Relaxed structures: R-3 Pd20Te7(10-11) on Pmn21 Cu2ZnSiS4(110)

2 cells of Pd20Te7(10-11) on 2 of Cu2ZnSiS4(110), with [10-1-2] along [1-10]; the film is strained by +2.7% and −4.8% in the plane and +1.8% along its normal. The learned potential PET-MAD placed the film on the substrate, for up to three pairs of terminations. DFT then relaxed up to 6 Å on each side of the interface, with the rest of the substrate held and the rest of the film rigid, and the same atoms of each slab alone.

The strained slab of R-3 Pd20Te7(10-11) alone (80 Pd and 28 Te atoms), relaxed in r2SCAN+rVV10:
108
Lattice="0 9.6847 0 -12.1971 0 0 0 0 28" pbc="T T F"
Te -4.735 3.085 6.73
Te -10.834 7.927 6.729
Pd -7.234 2.402 7.111
Pd -1.137 7.246 7.111
Te -9.116 4.188 7.649
Te -3.019 9.03 7.651
Pd -0.221 0.136 7.773
Pd -2.48 1.99 7.811
Pd -6.32 4.978 7.772
Pd -8.578 6.833 7.811
Pd -9.769 1.506 7.858
Pd -11.997 2.993 7.908
Pd -3.671 6.347 7.86
Pd -5.898 7.836 7.908
Te -1.55 4.834 8.128
Te -7.65 9.676 8.127
Pd -5.106 0.933 8.409
Pd -11.204 5.775 8.406
Pd -4.155 3.809 9.255
Pd -10.252 8.652 9.253
Pd -6.652 2.821 9.724
Pd -0.551 7.661 9.724
Te -11.547 1.334 9.955
Te -5.45 6.176 9.955
Pd -1.888 0.409 10.114
Pd -10.117 3.545 10.09
Pd -7.987 5.253 10.115
Pd -4.02 8.386 10.092
Pd -1.391 3.159 10.248
Pd -7.488 8.003 10.248
Pd -8.682 0.965 10.43
Pd -2.583 5.807 10.431
Te -3.832 1.945 11.089
Te -9.931 6.788 11.09
Pd -6.019 0.508 11.184
Pd -12.117 5.348 11.182
Te -7.992 3.041 11.876
Pd -5.592 4.41 11.859
Te -1.893 7.883 11.876
Pd -11.69 9.252 11.858
Pd -2.835 3.984 12.47
Pd -8.934 8.826 12.47
Pd -1.556 1.472 12.768
Pd -10.3 1.86 12.816
Pd -7.655 6.314 12.768
Pd -4.201 6.703 12.816
Pd -9.856 4.576 12.866
Pd -3.757 9.418 12.866
Te -0.19 3.668 13.159
Te -6.288 8.51 13.159
Pd -4.788 2.191 13.627
Pd -10.887 7.033 13.627
Pd -7.493 1.208 13.657
Pd -1.395 6.051 13.657
Pd -7.053 3.963 14.221
Pd -0.955 8.805 14.221
Te -4.472 4.714 14.442
Te -10.57 9.556 14.442
Pd -0.037 1.808 15.213
Pd -6.136 6.651 15.213
Te -2.82 0.934 15.331
Pd -2.187 3.626 15.298
Te -8.919 5.776 15.331
Pd -8.286 8.468 15.298
Pd -9.549 3.087 15.374
Pd -3.45 7.93 15.374
Pd -5.601 0.055 15.45
Pd -11.699 4.897 15.45
Te -7.131 2.19 16.32
Te -1.033 7.033 16.32
Pd -4.547 2.66 16.564
Pd -10.646 7.503 16.564
Pd -10.28 0.555 16.915
Pd -4.181 5.397 16.915
Pd -3.778 0.108 17.648
Pd -1.759 1.922 17.551
Te -11.484 2.907 17.573
Pd -1.373 4.745 17.638
Pd -9.876 4.951 17.648
Pd -7.858 6.764 17.551
Te -5.386 7.75 17.573
Pd -7.472 9.587 17.638
Pd -8.813 2.479 18.267
Pd -2.714 7.321 18.267
Pd -6.828 4.406 18.412
Pd -0.729 9.248 18.412
Pd -5.837 1.743 18.834
Pd -11.936 6.585 18.834
Te -3.508 3.7 18.949
Te -9.606 8.543 18.949
Pd -10.92 1.142 19.635
Pd -4.821 5.984 19.635
Pd -0.949 3.051 19.968
Pd -7.047 7.893 19.968
Pd -3.17 1.341 20.102
Pd -10.579 3.825 20.068
Pd -9.269 6.184 20.102
Pd -4.48 8.667 20.068
Pd -8.201 0.705 20.272
Pd -2.102 5.548 20.272
Pd -8.019 3.341 20.679
Pd -1.921 8.183 20.679
Pd -5.258 3.475 20.877
Pd -11.356 8.318 20.877
Te -0.806 0.736 21.204
Te -6.905 5.578 21.204
Te -5.805 0.849 21.305
Te -11.903 5.692 21.305
